Relaxed structures: Fm-3m HoS(100) on P-4m2 InGaP2(112) [zincblende (110)]

6 cells of HoS(100) on 2 of InGaP2(112), with [001] along [1-10]; the film is strained by +3.3% and −2.0% in the plane and +0.1% along its normal. The learned potential PET-MAD placed the film on the substrate, for up to three pairs of terminations. DFT then relaxed up to 6 Å on each side of the interface, with the rest of the substrate held and the rest of the film rigid, and the same atoms of each slab alone.

The interface (22 Ga, 30 Ho, 22 In, 44 P and 30 S atoms), relaxed in r2SCAN+rVV10:
148
Lattice="5.6352 0 0 0 16.0437 0 0 0 48" pbc="T T F"
P 4.179 1.657 6.708
P 4.179 9.679 6.708
P 3.953 5.893 6.863
P 3.953 13.915 6.863
In 5.257 3.819 7.371
Ga 5.234 7.747 7.437
In 5.257 11.841 7.371
Ga 5.234 15.769 7.437
In 2.818 1.778 8.884
P 1.402 7.706 8.927
In 2.818 9.8 8.884
P 1.402 15.728 8.927
Ga 2.808 5.791 8.96
Ga 2.808 13.812 8.96
P 1.413 3.874 9.105
P 1.413 11.896 9.105
P 4.22 5.732 10.907
P 4.22 13.754 10.907
Ga 5.616 3.798 11.028
In 5.619 7.838 11.033
Ga 5.616 11.82 11.028
In 5.619 15.859 11.033
P 4.183 1.892 11.057
P 4.183 9.914 11.057
P 1.409 3.742 12.923
P 1.409 11.764 12.923
Ga 2.818 1.822 13.008
In 2.818 5.833 13.008
Ga 2.818 9.844 13.008
In 2.818 13.855 13.008
P 1.409 7.925 13.093
P 1.409 15.946 13.093
P 4.226 1.762 14.928
P 4.226 9.784 14.928
In 0 3.854 15.013
Ga 0 7.865 15.013
In 0 11.876 15.013
Ga 0 15.887 15.013
P 4.226 5.945 15.098
P 4.226 13.967 15.098
P 1.409 7.805 16.933
P 1.409 15.827 16.933
In 2.818 1.875 17.018
Ga 2.818 5.886 17.018
In 2.818 9.896 17.018
Ga 2.818 13.907 17.018
P 1.409 3.966 17.103
P 1.409 11.988 17.103
P 4.226 5.826 18.939
P 4.226 13.848 18.939
Ga 0 3.906 19.024
In 0 7.917 19.024
Ga 0 11.928 19.024
In 0 15.939 19.024
P 4.226 1.987 19.109
P 4.226 10.009 19.109
P 1.409 3.846 20.944
P 1.409 11.868 20.944
Ga 2.818 1.927 21.029
In 2.818 5.938 21.029
Ga 2.818 9.949 21.029
In 2.818 13.96 21.029
P 1.409 0.007 21.114
P 1.409 8.029 21.114
P 4.174 1.853 22.996
In 5.601 3.919 23.005
Ga 5.601 7.988 22.993
P 4.21 9.898 22.972
Ga 0 16.016 23.022
P 4.231 6.041 23.108
In 0.056 11.944 23.081
P 4.287 14.058 23.128
Ga 2.73 5.979 24.949
P 1.358 7.903 24.883
P 1.427 15.947 24.909
Ga 2.856 14.052 25.017
P 1.334 4.067 25.098
In 2.854 2.021 25.19
In 2.927 9.891 25.164
P 1.548 12.074 25.162
P 3.764 5.947 27.033
Ga 0.066 4.389 27.091
In 0.168 7.631 27.079
Ga 0.204 12.212 27.145
P 4.137 13.955 27.098
P 4.521 10.073 27.207
In 0.296 16.015 27.153
P 4.241 2.01 27.355
Ho 2.83 11.898 28.403
Ho 2.084 6.142 29.224
Ho 2.504 0.787 29.343
Ho 5.417 14.11 29.612
Ho 5.007 3.464 29.692
Ho 5.013 8.899 29.759
S 2.211 3.446 30.118
S 2.211 8.811 30.075
S 4.953 6.151 30.191
S 2.46 14.181 30.162
S 5.188 0.756 30.256
S 4.854 11.551 30.254
S 5.054 3.475 32.736
S 5.042 8.831 32.736
S 2.293 0.803 32.765
Ho 2.233 3.476 32.836
S 2.212 6.149 32.774
Ho 5.028 6.151 32.838
Ho 2.223 8.83 32.771
S 2.235 11.498 32.846
Ho 2.307 14.166 32.836
S 5.133 14.178 32.758
Ho 5.11 0.802 32.882
Ho 5.062 11.51 32.85
Ho 2.255 0.803 35.564
S 5.073 0.803 35.564
S 2.255 3.477 35.564
Ho 5.073 3.477 35.564
Ho 2.255 6.151 35.564
S 5.073 6.151 35.564
S 2.255 8.825 35.564
Ho 5.073 8.825 35.564
Ho 2.255 11.499 35.564
S 5.073 11.499 35.564
S 2.255 14.173 35.564
Ho 5.073 14.173 35.564
S 2.254 0.803 38.278
Ho 5.071 0.803 38.349
Ho 2.254 3.477 38.349
S 5.072 3.478 38.278
S 2.254 6.151 38.278
Ho 5.071 6.151 38.349
Ho 2.254 8.825 38.349
S 5.072 8.825 38.278
S 2.254 11.499 38.278
Ho 5.071 11.498 38.349
Ho 2.254 14.172 38.349
S 5.072 14.173 38.278
Ho 2.252 0.804 40.907
Ho 5.07 3.478 40.907
Ho 2.252 6.152 40.907
Ho 5.07 8.826 40.907
Ho 2.252 11.5 40.907
Ho 5.07 14.174 40.907
S 5.069 0.804 41.22
S 2.252 3.478 41.22
S 5.069 6.152 41.22
S 2.252 8.826 41.22
S 5.069 11.5 41.22
S 2.252 14.174 41.22

The strained slab of Fm-3m HoS(100) alone (30 Ho and 30 S atoms), relaxed in r2SCAN+rVV10:
60
Lattice="5.6352 0 0 0 16.0437 0 0 0 25.6" pbc="T T F"
S 5.108 0.833 7.182
S 2.29 3.507 7.182
S 5.108 6.181 7.182
S 2.29 8.855 7.182
S 5.108 11.529 7.182
S 2.29 14.203 7.182
Ho 2.29 0.833 7.546
Ho 5.108 3.507 7.546
Ho 2.29 6.181 7.546
Ho 5.108 8.855 7.546
Ho 2.29 11.529 7.546
Ho 5.108 14.203 7.546
Ho 5.109 0.833 10.015
Ho 2.291 3.506 10.015
Ho 5.109 6.181 10.015
Ho 2.291 8.854 10.015
Ho 5.109 11.528 10.015
Ho 2.291 14.202 10.015
S 2.291 0.833 10.139
S 5.109 3.506 10.139
S 2.291 6.181 10.139
S 5.109 8.854 10.139
S 2.291 11.528 10.139
S 5.109 14.202 10.139
Ho 2.292 0.833 12.801
S 5.11 0.833 12.801
S 2.292 3.506 12.801
Ho 5.11 3.506 12.801
Ho 2.292 6.18 12.801
S 5.11 6.18 12.801
S 2.292 8.854 12.801
Ho 5.11 8.854 12.801
Ho 2.292 11.528 12.801
S 5.11 11.528 12.801
S 2.292 14.202 12.801
Ho 5.11 14.202 12.801
S 2.291 0.833 15.516
S 5.109 3.507 15.516
S 2.291 6.181 15.516
S 5.109 8.855 15.516
S 2.291 11.529 15.516
S 5.109 14.203 15.516
Ho 5.108 0.832 15.587
Ho 2.291 3.506 15.587
Ho 5.108 6.18 15.587
Ho 2.291 8.854 15.587
Ho 5.108 11.528 15.587
Ho 2.291 14.202 15.587
Ho 2.289 0.834 18.145
Ho 5.107 3.508 18.145
Ho 2.289 6.182 18.145
Ho 5.107 8.856 18.145
Ho 2.289 11.53 18.145
Ho 5.107 14.204 18.145
S 5.106 0.834 18.458
S 2.289 3.508 18.458
S 5.106 6.182 18.458
S 2.289 8.856 18.458
S 5.106 11.53 18.458
S 2.289 14.204 18.458
